Relaxed crystal structures

IrAsS3 (P63mc), relaxed in r2SCAN+rVV10:
{"group": "P6_3mc", "cell": {"a": 3.581, "c": 16.52}, "sites": [["Ir", "2a", 0, 0, 0], ["As", "2b", "1/3", "2/3", 0.1861], ["S", "2a", 0, 0, 0.2639], ["S", "2b", "1/3", "2/3", 0.5731], ["S", "2b", "1/3", "2/3", 0.9291]]}

IrAsS3 (Pnma), relaxed in r2SCAN+rVV10:
{"group": "Pnma", "cell": {"a": 8.698, "b": 3.59, "c": 11.87}, "sites": [["Ir", "4c", 0.1691, 0.25, 0.0501], ["As", "4c", 0.0193, 0.25, 0.6753], ["S", "4c", 0.1682, 0.25, 0.4965], ["S", "4c", 0.3098, 0.25, 0.215], ["S", "4c", 0.4935, 0.25, 0.6047]]}

IrAsS3 (P2/m), relaxed in r2SCAN+rVV10:
{"group": "P2/m", "cell": {"a": 7.404, "b": 3.489, "c": 7.929, "beta": 100.82}, "sites": [["Ir", "1a", 0, 0, 0], ["Ir", "1e", 0.5, 0.5, 0], ["As", "2n", 0.7216, 0.5, 0.257], ["S", "2m", 0.6707, 0, 0.8967], ["S", "2n", 0.0095, 0.5, 0.2001], ["S", "2m", 0.7344, 0, 0.444]]}

IrAsS3 (P21), relaxed in r2SCAN+rVV10:
{"group": "P2_1", "cell": {"a": 5.806, "b": 5.788, "c": 47.655, "beta": 92.43}, "sites": [["Ir", "2a", 0.5086, -0.0097, 0.0299], ["Ir", "2a", 0.0121, 0.4903, 0.0299], ["S", "2a", 0.3925, 0.3772, 0.0165], ["S", "2a", 0.1189, 0.8772, 0.0165], ["As", "2a", 0.8985, 0.1064, 0.0446], ["As", "2a", 0.6325, 0.6064, 0.0446], ["Ir", "2a", 0.03, -0.0095, 0.0919], ["Ir", "2a", 0.5336, 0.4905, 0.0918], ["As", "2a", 0.4096, 0.1066, 0.0771], ["As", "2a", 0.1437, 0.6065, 0.0772], ["S", "2a", 0.6498, 0.8774, 0.1052], ["S", "2a", 0.9234, 0.3774, 0.1053], ["Ir", "2a", 0.5512, -0.0098, 0.1515], ["Ir", "2a", 0.0536, 0.4916, 0.1518], ["S", "2a", 0.434, 0.3773, 0.1383], ["S", "2a", 0.1615, 0.877, 0.1384], ["As", "2a", 0.942, 0.1067, 0.1665], ["As", "2a", 0.6733, 0.6068, 0.1663], ["Ir", "2a", 0.0777, 0, 0.2144], ["Ir", "2a", 0.5714, 0.4906, 0.2136], ["As", "2a", 0.4604, 0.1032, 0.1989], ["As", "2a", 0.1785, 0.6073, 0.1996], ["S", "2a", 0.698, 0.8754, 0.2268], ["S", "2a", 0.9554, 0.3789, 0.2267], ["S", "2a", 0.2696, 0.9891, 0.2591], ["S", "2a", 0.4201, 0.4288, 0.2576], ["S", "2a", 0.6806, 0.4583, 0.2879], ["S", "2a", 0.5349, 0.6684, 0.3167], ["S", "2a", 0.4269, 0.4601, 0.3487], ["S", "2a", 0.0916, 0.3636, 0.3398], ["S", "2a", 0.0972, 0.0245, 0.3259], ["S", "2a", 0.9927, 1.0046, 0.2843], ["S", "2a", 0.7231, 0.9402, 0.3844], ["S", "2a", 0.8384, 0.6474, 0.4046], ["S", "2a", 0.3845, -0.0168, 0.3952], ["S", "2a", 0.0216, 0.7434, 0.4407], ["S", "2a", 0.3707, 0.2638, 0.4213], ["S", "2a", 0.8069, 0.7787, 0.4735], ["S", "2a", 0.3849, 0.1579, 0.4626], ["S", "2a", 0.7215, 1.1248, 0.4768]]}

IrAsS3 (P21/c), relaxed in r2SCAN+rVV10:
{"group": "P2_1/c", "cell": {"a": 5.988, "b": 6.38, "c": 10.863, "beta": 88.07}, "sites": [["Ir", "4e", 0.9836, 0.7526, 0.08], ["As", "4e", 0.8764, 0.1835, 0.2198], ["S", "4e", 0.1682, 0.0843, 0.095], ["S", "4e", 0.6711, 0.9105, 0.1852], ["S", "4e", 0.7727, 0.4282, 0.0665]]}

IrAsS3 (P1), relaxed in r2SCAN+rVV10:
{"group": "P1", "cell": {"a": 5.768, "b": 5.765, "c": 47.609, "alpha": 88.63, "beta": 93.46, "gamma": 89.95}, "sites": [["Ir", "1a", 0.513, 0, 0.0307], ["Ir", "1a", 0.0087, 0.5, 0.0307], ["Ir", "1a", 0.043, -0.0123, 0.0907], ["Ir", "1a", 0.5384, 0.4877, 0.0907], ["Ir", "1a", 0.5734, -0.025, 0.1531], ["Ir", "1a", 0.0703, 0.4748, 0.1531], ["Ir", "1a", 0.0941, -0.0306, 0.2124], ["Ir", "1a", 0.6085, 0.4663, 0.2124], ["Ir", "1a", 0.4777, 0.5124, 0.9685], ["Ir", "1a", 0.982, 0.0123, 0.9685], ["Ir", "1a", 0.9477, 0.5238, 0.9084], ["Ir", "1a", 0.4523, 0.0238, 0.9085], ["Ir", "1a", 0.4174, 0.5359, 0.8461], ["Ir", "1a", 0.9203, 0.0356, 0.8461], ["Ir", "1a", 0.8973, 0.554, 0.7866], ["Ir", "1a", 0.3829, 0.0512, 0.7869], ["As", "1a", 0.3868, 0.3871, 0.0159], ["As", "1a", 0.1201, 0.887, 0.0159], ["As", "1a", 0.6645, 0.8691, 0.1056], ["As", "1a", 0.9318, 0.3691, 0.1056], ["As", "1a", 0.4481, 0.3619, 0.1382], ["As", "1a", 0.1809, 0.8615, 0.1382], ["As", "1a", 0.6039, 0.8935, 0.9833], ["As", "1a", 0.8706, 0.3935, 0.9833], ["As", "1a", 0.3263, 0.4112, 0.8936], ["As", "1a", 0.0589, 0.911, 0.8936], ["As", "1a", 0.5427, 0.9168, 0.861], ["As", "1a", 0.8098, 0.4164, 0.861], ["As", "1a", 0.8389, 0.6487, 0.5624], ["As", "1a", 0.5163, 0.9628, 0.5628], ["As", "1a", 0.3111, 0.4516, 0.5348], ["As", "1a", 0.3399, 0.4379, 0.5898], ["S", "1a", 0.9048, 0.1106, 0.0442], ["S", "1a", 0.6303, 0.6106, 0.0442], ["S", "1a", 0.4211, 0.104, 0.0772], ["S", "1a", 0.1468, 0.6038, 0.0772], ["S", "1a", 0.9646, 0.0848, 0.166], ["S", "1a", 0.6919, 0.5853, 0.1659], ["S", "1a", 0.4853, 0.0714, 0.2004], ["S", "1a", 0.2058, 0.5712, 0.2005], ["S", "1a", 0.7219, 0.8421, 0.2266], ["S", "1a", 0.9943, 0.3435, 0.2266], ["S", "1a", 0.0858, 0.6283, 0.9549], ["S", "1a", 0.3603, 0.1283, 0.9549], ["S", "1a", 0.5695, 0.6347, 0.922], ["S", "1a", 0.8438, 0.1346, 0.922], ["S", "1a", 0.0259, 0.6504, 0.8331], ["S", "1a", 0.2986, 0.1513, 0.8333], ["S", "1a", 0.5058, 0.6514, 0.7988], ["S", "1a", 0.7847, 0.1514, 0.7987], ["S", "1a", 0.2702, 0.4326, 0.7726], ["S", "1a", -0.0036, 0.9341, 0.7726], ["S", "1a", 0.231, 0.8437, 0.2584], ["S", "1a", 0.5233, 0.3323, 0.2585], ["S", "1a", 0.7565, 0.4538, 0.288], ["S", "1a", 0.5997, 0.7018, 0.3116], ["S", "1a", 0.4863, 0.5139, 0.345], ["S", "1a", 0.1541, 0.4058, 0.3356], ["S", "1a", 0.1765, 0.0569, 0.3251], ["S", "1a", 0.0154, -0.0337, 0.2874], ["S", "1a", 0.7622, 0.4493, 0.7404], ["S", "1a", 0.4626, 0.9365, 0.7407], ["S", "1a", 0.2288, 1.0862, 0.7123], ["S", "1a", 0.4, 0.3217, 0.6875], ["S", "1a", 0.4871, 1.124, 0.6547], ["S", "1a", 0.8266, 1.0181, 0.661], ["S", "1a", 0.8375, 0.6698, 0.6732], ["S", "1a", 0.9851, 0.6012, 0.7129], ["S", "1a", 0.7871, 1.0155, 0.381], ["S", "1a", 0.8969, 0.6933, 0.3958], ["S", "1a", 0.4652, 1.0703, 0.3959], ["S", "1a", 0.0981, 0.7335, 0.4324], ["S", "1a", 0.5063, 0.2812, 0.43], ["S", "1a", 0.9026, 0.683, 0.4667], ["S", "1a", 0.4931, 0.0874, 0.4667], ["S", "1a", 0.8263, 0.0055, 0.4815], ["S", "1a", 0.69, 0.4387, 0.5269], ["S", "1a", 0.2891, 0.8368, 0.5268], ["S", "1a", 0.7278, 0.4283, 0.5984], ["S", "1a", 0.3198, 0.8181, 0.5983]]}

IrAsS3 (Cc), relaxed in r2SCAN+rVV10:
{"group": "Cc", "cell": {"a": 5.708, "b": 24.484, "c": 5.712, "beta": 88.61}, "sites": [["Ir", "4a", 0, 0.06, 0], ["Ir", "4a", 0.4994, 0.0569, 0.5108], ["As", "4a", 0.1101, 0.0318, 0.3879], ["S", "4a", 0.6054, 0.0345, 0.1133], ["S", "4a", 0.88, 0.0851, 0.621], ["S", "4a", 0.3826, 0.0858, 0.8935], ["S", "4a", 0.9003, 0.1535, 0.0862], ["S", "4a", 0.426, 0.1507, 0.4362], ["As", "4a", 0.0563, 0.1738, 0.414], ["S", "4a", 0.9734, 0.2476, 0.5535]]}

As2S3 (P21/c), no spin, relaxed in r2SCAN+rVV10:
{"group": "P2_1/n", "cell": {"a": 11.456, "b": 9.634, "c": 4.28, "beta": 90.48}, "sites": [["As", "4e", 0.2658, 0.1925, 0.8646], ["As", "4e", 0.4871, 0.321, 0.363], ["S", "4e", 0.4006, 0.1222, 0.5139], ["S", "4e", 0.3483, 0.3973, 0.0153], ["S", "4e", 0.1224, 0.294, 0.5652]]}

Ir2S3 (Pbcn), no spin, relaxed in r2SCAN+rVV10:
{"group": "Pbcn", "cell": {"a": 8.475, "b": 6.012, "c": 6.15}, "sites": [["Ir", "8d", 0.1081, 0.2507, 0.0298], ["S", "8d", 0.1504, 0.3908, 0.3909], ["S", "4c", 0, 0.9548, 0.25]]}

IrAsS3 (Pnma), relaxed in r2SCAN+rVV10:
{"group": "Pnma", "cell": {"a": 15.222, "b": 7.198, "c": 7.801}, "sites": [["Ir", "8d", 0.2473, 0.0035, 0.1837], ["As", "4c", 0.0675, 0.25, 0.4274], ["As", "4c", 0.1714, 0.25, 0.7927], ["S", "4c", 0.0317, 0.25, 0.7026], ["S", "4c", 0.1529, 0.25, 1.0764], ["S", "4c", 0.3325, 0.25, 0.2919], ["S", "4c", 0.3368, 0.25, 0.5679], ["S", "8d", 0.1611, 0.5072, 0.4382]]}

IrAsS3 (Pnma), relaxed in r2SCAN:
{"group": "Pnma", "cell": {"a": 15.836, "b": 7.244, "c": 7.815}, "sites": [["Ir", "8d", 0.2479, 0.0034, 0.1778], ["As", "4c", 0.0747, 0.25, 0.4217], ["As", "4c", 0.1744, 0.25, 0.7867], ["S", "4c", 0.0396, 0.25, 0.6957], ["S", "4c", 0.158, 0.25, 0.0706], ["S", "4c", 0.3292, 0.25, 0.2867], ["S", "4c", 0.3329, 0.25, 0.5627], ["S", "8d", 0.1642, 0.5064, 0.4316]]}
